Relaxed structures from a DFT study of these cases:
- tetrakis(tert-butoxo)hafnium adsorbed on a full inhibitor layer of butylphosphonic acid (bound by BuPO3H2 + OH* → PC4H10O3* + H2O; 3.4 per nm²) on amorphous SiO2 with 4.1 OH per nm²
- the reaction [C4H9O3P]H* + Hf(OtBu)4 → [C4H9O3P]Hf(OtBu)3* + tBuOH (Hf(OtBu)4 = tetrakis(tert-butoxo)hafnium) at a full inhibitor layer of butylphosphonic acid (bound by BuPO3H2 + OH* → PC4H10O3* + H2O; 3.4 per nm²) on amorphous SiO2 with 4.1 OH per nm²
- the reaction O-H* + Hf(OtBu)4 → O-Hf(OtBu)3* + tBuOH (Hf(OtBu)4 = tetrakis(tert-butoxo)hafnium) at a full inhibitor layer of butylphosphonic acid (bound by BuPO3H2 + OH* → PC4H10O3* + H2O; 3.4 per nm²) on amorphous SiO2 with 4.1 OH per nm²
- tetrakis(tert-butoxo)hafnium adsorbed on a full inhibitor layer of butylphosphonic acid (bound by BuPO3H2 + OH* → PC4H10O3* + H2O; 3.4 per nm²), less one molecule per cell, on amorphous SiO2 with 4.1 OH per nm²
- the reaction O-H* + Hf(OtBu)4 → O-Hf(OtBu)3* + tBuOH (Hf(OtBu)4 = tetrakis(tert-butoxo)hafnium) at a full inhibitor layer of butylphosphonic acid (bound by BuPO3H2 + OH* → PC4H10O3* + H2O; 3.4 per nm²), less one molecule per cell, on amorphous SiO2 with 4.1 OH per nm²
- the reaction [C4H9O3P]H* + Hf(OtBu)4 → [C4H9O3P]Hf(OtBu)3* + tBuOH (Hf(OtBu)4 = tetrakis(tert-butoxo)hafnium) at a full inhibitor layer of butylphosphonic acid (bound by BuPO3H2 + OH* → PC4H10O3* + H2O; 3.4 per nm²), less one molecule per cell, on amorphous SiO2 with 4.1 OH per nm²

They can include metastable forms and reference structures, such as a clean host or a free molecule. Learned potentials proposed many of the starting structures, and made any amorphous part.

A slab (C32H84HfO72P4Si29), relaxed in r2SCAN+rVV10 with the first 34 atoms held:
222
Lattice="12.0481 0 0 -0.1842 12.0409 0 0 0 35" pbc="T T F"
H 6.495 8.504 6
H 1.397 2.37 6.221
H 5.891 4.253 6.189
H 11.44 11.547 6.236
O 0.269 11.591 6.618
O 0.771 2.226 6.933
O 8.161 3.645 7.092
H 10.633 4.226 7.212
Si 6.606 3.958 7.436
Si 6.571 8.685 7.449
Si 0.771 0.764 7.654
O 7.192 10.182 7.743
H 2.94 4.14 7.884
Si 9.444 3.98 8.027
O 5.941 2.668 8.147
O 7.549 7.546 8.092
O 5.076 8.57 8.086
O 2.237 0.405 8.21
O 6.488 5.182 8.481
O 9.145 0.083 8.704
O 11.695 0.874 8.784
O 9.067 5.368 8.81
O 3.884 10.753 8.875
O 9.703 2.679 8.951
Si 7.654 6.183 8.968
Si 7.948 10.878 9.001
Si 3.326 0.06 9.346
Si 10.2 1.178 9.301
Si 4.285 9.267 9.312
O 8.806 9.659 9.647
O 2.968 8.441 9.835
O 6.863 11.426 10.101
O 5.329 9.28 10.562
O 2.308 11.819 10.685
Si 3.006 4.299 9.334
O 3.023 5.894 9.505
O 4.47 1.163 9.659
Si 5.359 2.517 9.662
O 4.371 3.743 9.987
O 1.789 3.611 10.153
O 7.287 6.495 10.498
Si 2.841 7.036 10.596
O 6.525 2.649 10.784
O 10.345 1.092 10.898
Si 9.218 9.495 11.202
O 1.397 6.821 11.302
O 10.709 10.027 11.424
O 11.723 3.279 11.551
O 4.125 7.057 11.631
O 9.039 3.171 11.736
Si 1.288 3.319 11.669
O 9.045 7.982 11.705
Si 7.114 11.48 11.729
Si 10.446 2.361 11.912
Si 7.723 7.077 11.929
Si 5.011 8.428 11.941
O 7.932 0.876 12.013
Si 7.602 2.449 11.976
Si 2.003 0.306 12.127
O 8.209 10.371 12.094
O 1.974 1.939 12.208
O 0.31 11.854 12.312
O 6.443 7.929 12.523
O 1.665 4.594 12.64
Si 1.105 6.12 12.743
Si 11.446 10.609 12.731
H 4.828 5.804 12.816
O 5.939 11.271 12.834
O 8.196 5.883 12.879
O 4.029 9.257 12.918
O 5.494 5.239 13.248
O 0.306 9.368 13.229
O 11.624 6.151 13.307
O 2.714 11.6 13.252
O 10.747 1.781 13.378
O 7.102 2.785 13.48
O 1.861 7.152 13.767
O 10.404 11.189 13.841
Si 3.345 10.292 13.978
Si 1.091 8.491 14.332
Si 10.261 0.647 14.402
Si 8.548 5.497 14.396
O 9.289 4.081 14.47
Si 5.927 11.345 14.496
O 8.713 0.919 14.706
Si 7.405 1.874 14.802
P 5.578 5.214 14.823
H 3.756 6.718 14.828
Si 11.221 6.5 14.864
O 2.249 9.476 14.881
O 6.169 0.852 14.965
O 9.614 6.594 15.016
O 4.483 10.793 14.979
O 7.087 10.444 15.141
O 7.093 5.57 15.179
O 5.166 3.889 15.342
O -0.077 7.893 15.306
H 9.662 3.848 15.376
C 4.585 6.533 15.516
H 5.178 7.452 15.569
O 11.144 0.853 15.752
O 11.891 5.345 15.802
O 7.597 2.773 16.146
H 7.121 10.453 16.124
H 11.294 10.242 16.245
H 7.852 8.413 16.289
H 4.044 0.763 16.515
H 5.323 3.341 16.716
H 0.757 10.987 16.732
O 10.246 3.688 16.802
H 3.517 5.156 16.777
H 2.316 0.811 16.922
C 4.041 6.109 16.885
H 2.184 7.191 16.914
H 9.173 9.395 16.931
P 11.521 4.418 17.039
C 11.793 10.75 17.076
P 11.179 0.302 17.236
O 0.72 3.509 17.197
C 8.454 8.611 17.176
C 3.319 1.085 17.261
H 3.352 2.171 17.336
H 9 7.695 17.415
H 0.446 2.583 17.544
C 3.097 7.121 17.519
H 3.544 8.12 17.525
P 7.117 2.63 17.641
O 5.608 2.956 17.622
H 4.876 5.92 17.569
H 5.849 8.028 17.603
O 9.54 11.963 17.648
H 9.009 0.588 17.829
H 3.811 10.533 17.772
H 7.914 4.829 17.945
O 11.879 1.291 18.094
O 7.018 10.321 18.098
O 7.491 1.267 18.165
H 0.623 9.147 18.194
H 2.112 10.774 18.173
H 0.18 6.28 18.329
H 10.928 9.206 18.304
C 11.823 9.832 18.311
C 11.446 5.524 18.449
H 10.483 6.047 18.401
C 7.584 9.027 18.358
C 6.443 8.029 18.517
C 3.126 10.97 18.507
C 3.6 0.426 18.614
C 7.885 3.937 18.58
H 6.823 7.017 18.685
H 8.919 3.651 18.769
C 2.755 6.693 18.939
O 4.969 0.559 18.954
H 2.332 5.685 18.951
H 5.801 8.316 19.349
H 1.722 1.152 19.443
H 2.041 7.373 19.409
H 9.179 9.884 19.528
H 3.288 10.473 19.464
Hf 6.368 11.621 19.501
H 6.146 4.657 19.636
H 3.654 6.678 19.559
C 8.433 9.094 19.626
C 2.783 1.13 19.693
C -0.127 10.536 19.66
H 0.692 11.256 19.656
H 3.139 2.16 19.771
H 0.508 4.255 19.791
C 11.606 4.798 19.786
H 8.952 8.147 19.804
H 11.013 11.126 19.822
H 10.827 4.037 19.894
C 7.117 4.214 19.877
H 10.264 1.13 20.215
H 8.206 6.027 20.239
H 6.898 3.272 20.395
H 7.813 9.308 20.5
H 9.196 2.497 20.553
H 2.918 0.65 20.662
H 0.992 8.994 20.686
O 5.504 10.358 20.708
O 7.83 0.26 20.802
C 7.899 5.138 20.802
H 11.289 8.831 20.848
C 0.06 9.554 20.805
H 10.628 6.335 20.932
H 0.322 6.488 20.864
H 3.455 8.726 20.946
C 9.741 1.669 21.007
C 11.56 5.759 20.967
H 8.823 4.64 21.111
H 4.933 7.831 21.323
H 9.806 11.028 21.592
C 8.759 0.756 21.736
H 10.487 2.076 21.693
H 6.195 6.093 21.736
C 4.239 8.588 21.692
H 0.105 10.067 21.767
H 3.125 11.025 21.82
C 4.971 9.904 21.935
C 7.103 5.56 22.027
C 11.675 5.046 22.307
H 7.46 2.367 22.357
H 0.546 4.458 22.358
C 9.334 11.63 22.368
H 10.838 4.362 22.461
H 6.839 8.99 22.538
C 3.991 10.942 22.478
H 4.474 11.92 22.541
H 6.801 4.694 22.619
H 3.782 8.216 22.612
H 7.685 6.22 22.673
C 8.008 1.539 22.811
C 6.106 9.696 22.933
H 8.66 10.987 22.934
H 10.112 11.996 23.042
H 11.683 5.755 23.136
H 6.606 10.645 23.125
H 7.29 0.893 23.319
H 3.639 10.66 23.473
H 8.696 1.947 23.555
H 5.725 9.304 23.88

A slab (C28H74HfO71P4Si29), relaxed in r2SCAN+rVV10 with the first 34 atoms held:
207
Lattice="12.0481 0 0 -0.1842 12.0409 0 0 0 35" pbc="T T F"
H 6.495 8.504 6
H 1.397 2.37 6.221
H 5.891 4.253 6.189
H 11.44 11.547 6.236
O 0.269 11.591 6.618
O 0.771 2.226 6.933
O 8.161 3.645 7.092
H 10.633 4.226 7.212
Si 6.606 3.958 7.436
Si 6.571 8.685 7.449
Si 0.771 0.764 7.654
O 7.192 10.182 7.743
H 2.94 4.14 7.884
Si 9.444 3.98 8.027
O 5.941 2.668 8.147
O 7.549 7.546 8.092
O 5.076 8.57 8.086
O 2.237 0.405 8.21
O 6.488 5.182 8.481
O 9.145 0.083 8.704
O 11.695 0.874 8.784
O 9.067 5.368 8.81
O 3.884 10.753 8.875
O 9.703 2.679 8.951
Si 7.654 6.183 8.968
Si 7.948 10.878 9.001
Si 3.326 0.06 9.346
Si 10.2 1.178 9.301
Si 4.285 9.267 9.312
O 8.806 9.659 9.647
O 2.968 8.441 9.835
O 6.863 11.426 10.101
O 5.329 9.28 10.562
O 2.308 11.819 10.685
Si 3.001 4.302 9.332
O 3.012 5.896 9.509
O 4.468 1.165 9.663
Si 5.351 2.523 9.654
O 4.364 3.747 9.985
O 1.787 3.602 10.145
O 7.291 6.503 10.498
Si 2.839 7.038 10.602
O 6.538 2.684 10.742
O 10.351 1.09 10.901
Si 9.263 9.499 11.181
O 1.397 6.814 11.317
O 10.769 10.002 11.385
O 11.735 3.287 11.554
O 4.131 7.06 11.629
O 9.055 3.178 11.704
Si 1.3 3.315 11.666
O 9.063 7.994 11.696
Si 7.136 11.468 11.758
Si 10.456 2.37 11.903
Si 7.604 2.482 11.933
Si 7.733 7.101 11.92
Si 5.018 8.433 11.938
O 7.885 0.902 12.01
Si 2.021 0.301 12.135
O 8.295 10.412 12.07
O 1.973 1.932 12.207
O 0.342 11.821 12.362
O 6.455 7.95 12.518
O 1.703 4.582 12.637
Si 11.44 10.59 12.73
H 4.798 5.858 12.842
Si 1.136 6.104 12.763
O 8.205 5.92 12.881
O 4.027 9.264 12.896
O 6.093 11.166 12.977
O 2.767 11.623 13.246
O 5.45 5.296 13.3
O 0.228 9.329 13.301
O 10.751 1.795 13.374
O 7.097 2.882 13.416
O 11.673 6.081 13.38
O 1.901 7.155 13.757
O 10.333 11.193 13.762
Si 3.378 10.304 13.969
Si 1.108 8.47 14.347
Si 10.229 0.644 14.362
O 9.277 4.119 14.429
Si 8.55 5.54 14.398
O 8.691 0.99 14.679
Si 7.366 1.94 14.716
H 4.179 7.301 14.699
Si 5.975 11.384 14.652
O 6.092 0.968 14.831
P 5.561 5.355 14.87
Si 11.246 6.444 14.928
O 2.252 9.494 14.851
O 9.638 6.605 15.046
O 4.51 10.764 14.982
O 7.097 5.647 15.178
H 9.625 3.8 15.316
O 0.002 7.807 15.36
O 5.104 4.068 15.451
C 4.629 6.75 15.528
O 11.16 0.727 15.699
O 6.976 10.804 15.742
O 11.82 5.279 15.925
H 2.744 5.766 15.959
H 5.332 7.429 16.022
H 10.996 10.114 16.029
O 7.517 2.874 16.053
H 2.838 11.999 16.332
C 3.551 6.259 16.509
H 4.091 1.317 16.684
O 10.211 3.442 16.685
H 5.287 3.457 16.725
H 0.48 10.409 16.851
O 0.692 3.251 16.98
P 11.474 4.162 16.995
H 2.129 7.841 16.957
C 11.441 10.428 16.978
C 3.318 0.675 17.098
H 3.98 5.473 17.133
P 11.127 0.1 17.151
H 2.452 1.286 17.348
H 0.466 2.347 17.368
C 2.989 7.352 17.423
P 7.06 2.54 17.518
O 9.423 11.949 17.504
O 5.579 2.972 17.605
H 6.9 6.351 17.633
H 3.736 8.139 17.57
H 9.016 0.678 17.671
H 11.054 8.451 17.664
O 7.33 1.088 17.8
Hf 6.698 10.875 17.83
H 2.598 10.164 17.866
O 6.609 8.916 17.971
O 11.919 0.971 18.055
C 10.978 9.462 18.08
O 4.897 11.404 18.091
H 8.034 4.564 18.248
H 5.238 6.626 18.171
H 9.919 9.631 18.286
C 3.628 11.987 18.346
H 0.056 5.833 18.546
C 6.274 6.614 18.487
C 11.407 4.995 18.581
H 1.992 5.856 18.629
H 8.988 3.168 18.708
C 7.97 3.555 18.661
H 10.403 5.418 18.693
C 2.659 10.876 18.692
C 2.577 6.767 18.77
H 8.757 7.459 18.764
H 1.675 11.31 18.866
C 6.678 7.972 19.027
H 0.794 9.419 19.113
H 4.621 1.704 19.327
H 6.379 5.855 19.261
H 3.453 6.482 19.356
H 1.99 7.469 19.366
C 11.788 9.518 19.368
C 3.911 0.904 19.53
C 8.112 7.893 19.534
H 0.668 3.586 19.554
H 2.977 10.344 19.593
O 7.635 11.019 19.563
H 2.932 1.353 19.717
C 11.751 4.062 19.747
H 4.71 8.487 19.746
H 11.024 3.243 19.8
H 8.467 8.891 19.766
H 11.682 10.503 19.838
H 8.866 1.391 19.911
H 11.566 7.436 19.896
C 7.309 3.565 20.042
H 6.33 4.048 19.98
C 5.72 8.385 20.146
H 10.134 0.204 20.214
H 4.217 0.362 20.425
H 7.115 2.545 20.375
H 8.179 7.28 20.436
C 11.437 8.416 20.356
C 9.215 0.636 20.613
H 6.02 9.346 20.563
H 6.387 0.79 20.738
H 8.496 5.235 20.679
H 10.406 8.473 20.701
C 7.97 11.592 20.81
H 5.705 7.641 20.948
H 0.561 5.541 21.045
C 8.185 4.262 21.072
C 11.815 4.788 21.086
H 9.102 3.679 21.205
H 0.039 8.456 21.233
H 10.883 5.338 21.255
C 6.886 0.124 21.438
H 9.49 10.148 21.36
H 9.448 1.125 21.562
H 6.004 11.358 21.675
C 8.55 10.535 21.752
H 7.856 9.705 21.891
H 0.957 3.282 22.091
C 0.022 3.827 22.237
H 11.269 3.086 22.312
H 6.593 5.065 22.303
H 7.105 0.67 22.359
C 7.485 4.442 22.41
H 8.751 10.981 22.729
H 7.167 3.48 22.818
H 8.138 4.918 23.144
H 0.084 4.351 23.192

A slab (C16H48O68P4Si29), relaxed in r2SCAN+rVV10 with the first 34 atoms held:
165
Lattice="12.0481 0 0 -0.1842 12.0409 0 0 0 30" pbc="T T F"
H 6.495 8.504 6
H 1.397 2.37 6.221
H 5.891 4.253 6.189
H 11.44 11.547 6.236
O 0.269 11.591 6.618
O 0.771 2.226 6.933
O 8.161 3.645 7.092
H 10.633 4.226 7.212
Si 6.606 3.958 7.436
Si 6.571 8.685 7.449
Si 0.771 0.764 7.654
O 7.192 10.182 7.744
H 2.94 4.14 7.884
Si 9.444 3.98 8.027
O 5.941 2.668 8.148
O 7.549 7.546 8.092
O 5.076 8.57 8.086
O 2.237 0.405 8.21
O 6.488 5.182 8.481
O 9.145 0.083 8.704
O 11.695 0.874 8.784
O 9.067 5.368 8.81
O 3.884 10.753 8.875
O 9.703 2.679 8.951
Si 7.654 6.183 8.968
Si 7.948 10.878 9.001
Si 3.326 0.06 9.346
Si 10.2 1.178 9.301
Si 4.285 9.267 9.312
O 8.806 9.659 9.647
O 2.968 8.441 9.835
O 6.863 11.426 10.101
O 5.329 9.28 10.562
O 2.308 11.819 10.685
Si 3.009 4.31 9.334
O 3.009 5.903 9.479
O 4.471 1.165 9.661
Si 5.361 2.517 9.666
O 4.376 3.747 9.989
O 1.793 3.634 10.167
O 7.319 6.459 10.521
Si 2.847 7.032 10.594
O 6.529 2.627 10.801
O 10.349 1.105 10.901
Si 9.19 9.471 11.212
O 1.413 6.803 11.325
O 10.679 10.015 11.422
O 11.734 3.286 11.577
O 4.134 7.042 11.594
Si 1.301 3.342 11.685
Si 7.1 11.502 11.703
O 9.048 3.175 11.778
O 9.014 7.966 11.753
Si 10.461 2.362 11.93
Si 4.987 8.397 11.927
O 7.969 0.869 12.043
Si 7.612 2.443 11.997
Si 7.68 7.058 11.97
Si 2.011 0.321 12.122
O 8.162 10.356 12.104
O 1.992 1.954 12.203
O 0.303 11.893 12.299
O 6.429 7.956 12.521
O 1.69 4.595 12.679
Si 11.461 10.621 12.694
O 5.85 11.367 12.717
Si 1.156 6.14 12.792
O 4.019 9.27 12.883
O 8.003 5.89 13.025
O 0.405 9.423 13.129
O 2.747 11.637 13.243
O 10.755 1.785 13.402
O 11.689 6.157 13.39
O 7.094 2.779 13.501
O 1.919 7.198 13.783
O 10.372 11.182 13.78
Si 3.38 10.314 13.949
H 3.634 2.339 14.212
H 7.874 10.195 14.214
H 4.578 5.067 14.346
Si 1.149 8.563 14.283
Si 10.292 0.624 14.415
O 5.076 5.892 14.434
Si 5.953 11.332 14.374
Si 8.565 5.672 14.527
O 9.303 4.246 14.616
O 8.771 0.983 14.801
Si 7.416 1.877 14.833
O 7.152 10.354 14.832
Si 11.235 6.67 14.895
O 9.632 6.85 14.887
O 2.284 9.544 14.875
O 4.555 10.769 14.941
O 6.235 0.789 14.952
H 1.326 1.848 15.058
C 3.328 2.63 15.218
H 3.014 3.68 15.192
O -0.052 8.07 15.242
H 9.772 3.921 15.408
H 5.971 8.364 15.486
O 7.323 5.828 15.575
H 2.485 0.711 15.732
C 2.184 1.764 15.733
O 11.206 0.624 15.758
H 4.196 2.552 15.874
P 5.782 6.034 15.852
O 11.73 5.58 15.998
O 7.385 2.862 16.115
C 5.617 7.741 16.312
H 4.546 7.935 16.439
H 2.054 6.857 16.652
O 10.662 2.872 16.764
O 5.252 5.087 16.857
P 11.103 1.474 17.099
C 1.787 2.18 17.145
H 1.478 3.226 17.136
H 2.267 5.194 17.167
H 6.514 10.177 17.266
H 7.458 7.875 17.433
P 0.055 5.963 17.538
C 1.846 6.157 17.469
H 5.401 3.678 17.594
H 8.146 4.848 17.647
C 6.391 8.058 17.598
P 7.243 2.655 17.696
H 11.346 3.937 17.692
H 0.937 0.287 17.844
C 0.686 1.353 17.818
H 2.675 2.13 17.785
O 5.714 2.807 17.978
O 11.35 7.12 18.031
O 10.173 0.711 18.063
H 9.167 0.96 18.083
O 7.743 1.323 18.125
H 2.764 8.679 18.073
C 6.198 9.498 18.062
H 5.132 9.686 18.23
O 11.827 4.605 18.272
C 8.109 4.059 18.402
H 6.073 7.372 18.393
H 9.138 3.739 18.578
H 3.567 6.405 18.712
C 2.503 6.662 18.757
H 0.565 1.674 18.857
C 2.355 8.167 18.954
H 1.293 8.424 18.992
H 8.058 9.621 19.163
C 6.992 9.796 19.326
H 6.461 4.938 19.478
H 8.42 6.527 19.481
H 2.096 6.13 19.624
H 6.87 10.837 19.628
C 7.482 4.602 19.688
H 4.132 8.394 20.179
C 3.07 8.651 20.207
H 6.673 9.158 20.154
C 8.294 5.761 20.254
H 2.996 9.734 20.319
H 7.398 3.805 20.434
H 9.305 5.417 20.494
H 2.642 8.193 21.101
H 6.632 6.729 21.252
C 7.638 6.369 21.485
H 8.213 7.214 21.867
H 7.545 5.633 22.287

A slab (C32H84HfO72P4Si29), relaxed in r2SCAN+rVV10 with the first 34 atoms held:
222
Lattice="12.0481 0 0 -0.1842 12.0409 0 0 0 35" pbc="T T F"
H 6.495 8.504 6
H 1.397 2.37 6.221
H 5.891 4.253 6.189
H 11.44 11.547 6.236
O 0.269 11.591 6.618
O 0.771 2.226 6.933
O 8.161 3.645 7.092
H 10.633 4.226 7.212
Si 6.606 3.958 7.436
Si 6.571 8.685 7.449
Si 0.771 0.764 7.654
O 7.192 10.182 7.743
H 2.94 4.14 7.884
Si 9.444 3.98 8.027
O 5.941 2.668 8.147
O 7.549 7.546 8.092
O 5.076 8.57 8.086
O 2.237 0.405 8.21
O 6.488 5.182 8.481
O 9.145 0.083 8.704
O 11.695 0.874 8.784
O 9.067 5.368 8.81
O 3.884 10.753 8.875
O 9.703 2.679 8.951
Si 7.654 6.183 8.968
Si 7.948 10.878 9.001
Si 3.326 0.06 9.346
Si 10.2 1.178 9.301
Si 4.285 9.267 9.312
O 8.806 9.659 9.647
O 2.968 8.441 9.835
O 6.863 11.426 10.101
O 5.329 9.28 10.562
O 2.308 11.819 10.685
Si 3.001 4.311 9.334
O 2.986 5.903 9.491
O 4.472 1.166 9.661
Si 5.359 2.521 9.673
O 4.372 3.752 9.987
O 1.783 3.626 10.154
O 7.323 6.449 10.524
Si 2.834 7.036 10.604
O 6.503 2.631 10.846
O 10.334 1.105 10.901
Si 9.18 9.47 11.214
O 1.404 6.819 11.347
O 10.666 10.013 11.425
O 11.706 3.298 11.548
O 4.126 7.043 11.596
Si 1.273 3.342 11.668
Si 7.089 11.506 11.701
O 9.029 3.17 11.813
O 9.006 7.967 11.758
Si 10.451 2.361 11.931
Si 4.986 8.392 11.924
Si 7.599 2.432 12.034
Si 7.684 7.044 11.976
Si 1.996 0.32 12.113
O 7.966 0.864 12.056
O 8.144 10.352 12.103
O 1.951 1.95 12.184
O 0.3 11.867 12.282
O 6.42 7.929 12.524
O 1.658 4.59 12.664
Si 11.466 10.598 12.696
O 5.824 11.4 12.7
Si 1.147 6.136 12.809
O 4.024 9.268 12.884
O 8.04 5.883 13.029
O 0.392 9.38 13.114
O 2.737 11.634 13.225
O 10.784 1.78 13.39
O 11.687 6.154 13.433
O 7.094 2.742 13.567
H 5.574 4.351 13.81
O 1.919 7.185 13.806
O 10.413 11.168 13.804
Si 3.367 10.319 13.935
H 3.9 1.862 14.019
O 5.298 5.253 14.042
H 7.803 10.097 14.059
Si 1.14 8.553 14.289
Si 10.368 0.621 14.429
H 3.073 3.373 14.421
Si 5.951 11.299 14.353
Si 8.558 5.665 14.552
O 9.267 4.228 14.653
O 7.108 10.238 14.714
O 8.832 0.934 14.794
C 3.482 2.45 14.837
H 1.625 1.345 14.926
Si 7.484 1.815 14.89
Si 11.236 6.666 14.94
O 9.628 6.832 14.938
O 2.267 9.554 14.855
O 4.538 10.787 14.926
O 6.313 0.718 15.005
H 3.961 7.222 15.277
H 5.538 8.025 15.277
O -0.047 8.07 15.271
H 9.726 3.864 15.442
H 4.301 2.721 15.501
P 5.676 5.652 15.53
O 7.257 5.848 15.54
C 2.419 1.677 15.603
O 11.318 0.67 15.737
C 4.935 7.259 15.776
H 2.861 0.77 16.033
O 11.745 5.583 16.042
O 7.513 2.732 16.227
H 9.055 9.118 16.179
H 1.296 3.381 16.283
O 5.238 4.676 16.549
C 1.809 2.517 16.72
O 10.556 2.855 16.713
H 9.492 10.772 16.66
H 6.571 9.643 16.961
C 9.379 9.747 17.009
P 11.209 1.537 17.083
H 4.422 9.668 17.128
H 2.132 5.377 17.18
H 2.967 8.72 17.156
H 2.621 2.918 17.337
C 4.77 7.543 17.276
H 7.142 11.279 17.313
H 5.229 3.18 17.355
H 10.344 9.369 17.352
C 0.852 1.748 17.634
P 11.897 5.901 17.633
H 1.884 7.064 17.642
C 3.965 8.796 17.596
H 11.029 3.875 17.656
H 4.294 6.677 17.74
H 5.756 7.627 17.74
C 7.019 10.277 17.721
O 5.611 2.378 17.797
P 7.172 2.549 17.776
H 1.238 0.747 17.855
H 7.277 4.894 17.924
C 1.624 6.032 17.893
H 7.917 7.598 17.89
O 11.138 7.099 18.022
O 10.494 0.696 18.1
C 8.353 9.696 18.127
O 11.456 4.565 18.292
O 7.835 1.361 18.379
H 0.743 2.253 18.599
C 7.585 4.08 18.582
H 6.356 10.335 18.584
H 8.67 4.12 18.714
C 8.207 8.29 18.684
H 9.158 7.924 19.077
C 3.858 9.007 19.099
O 8.811 10.54 19.23
C 2.06 5.706 19.325
H 3.344 9.94 19.336
H 3.14 5.878 19.402
H 1.91 4.639 19.514
H 7.45 8.271 19.47
H 0.508 10.783 19.482
H 3.311 8.192 19.577
H 4.847 9.048 19.56
H 9.592 10.128 19.623
H 6.143 6.177 19.717
Hf 9.321 0.705 19.919
H 5.853 3.756 19.857
C 6.862 4.171 19.937
H 1.302 7.571 20.095
H 10.989 9.074 20.312
O 9.854 2.521 20.413
H 0.266 3.559 20.442
H 10.277 5.086 20.447
C 6.747 5.606 20.432
H 7.735 6.075 20.44
C 1.34 6.519 20.397
H 5.367 11.457 20.446
H 1.297 0.029 20.543
H 0.296 6.197 20.46
C 0.738 11.045 20.518
H 7.396 3.551 20.663
H 1.525 10.378 20.879
O 10.532 11.764 20.864
O 7.845 0.491 21.147
H 6.454 10.199 21.061
H 0.194 1.995 21.282
C 11.038 9.46 21.337
C 5.82 11.041 21.348
C 11.986 3.053 21.351
C 10.084 4.679 21.44
C 11.528 10.912 21.376
H 5.52 1.682 21.502
C 10.473 3.204 21.495
H 9.026 4.799 21.674
H 3.024 6.795 21.735
H 5.13 5.212 21.821
C 6.117 5.681 21.815
C 2.009 6.387 21.757
H 10.055 9.378 21.807
H 11.728 8.804 21.872
C 6.85 0.068 22.037
H 5.024 10.676 22.002
H 2.083 5.339 22.057
H 6 6.715 22.148
H 0.461 3.488 22.206
H 10.657 5.254 22.173
C 5.978 1.269 22.403
H 1.453 6.917 22.533
H 6.732 5.16 22.554
C 9.998 2.599 22.814
C 11.819 11.311 22.822
H 0.302 0.303 22.867
H 10.27 1.544 22.87
H 6.585 2.048 22.869
H 8.911 2.674 22.884
H 7.986 10.7 22.997
H 5.185 0.984 23.099
H 0.54 10.668 23.256
C 7.34 11.533 23.281
H 10.912 11.226 23.424
H 10.441 3.123 23.664
H 8.141 0.255 23.76
H 6.603 11.175 24.003
